Relaxed structures: bilayer NbFeTe4

The layers stand free in vacuum.

One layer alone (2 Fe, 2 Nb and 8 Te atoms), relaxed in r2SCAN+rVV10:
12
Lattice="3.6481 0 0 0 12.5105 0 0 0 25.92" pbc="T T F"
Te 0 4.112 14.337
Te 0 9.995 14.439
Te 1.824 0.824 14.777
Te 1.824 7.064 15.02
Nb 1.824 3.345 16.247
Fe 1.824 9.436 16.244
Fe 0 5.749 16.386
Nb 0 11.84 16.384
Te 0 8.12 17.61
Te 0 1.85 17.853
Te 1.824 5.19 18.191
Te 1.824 11.072 18.293
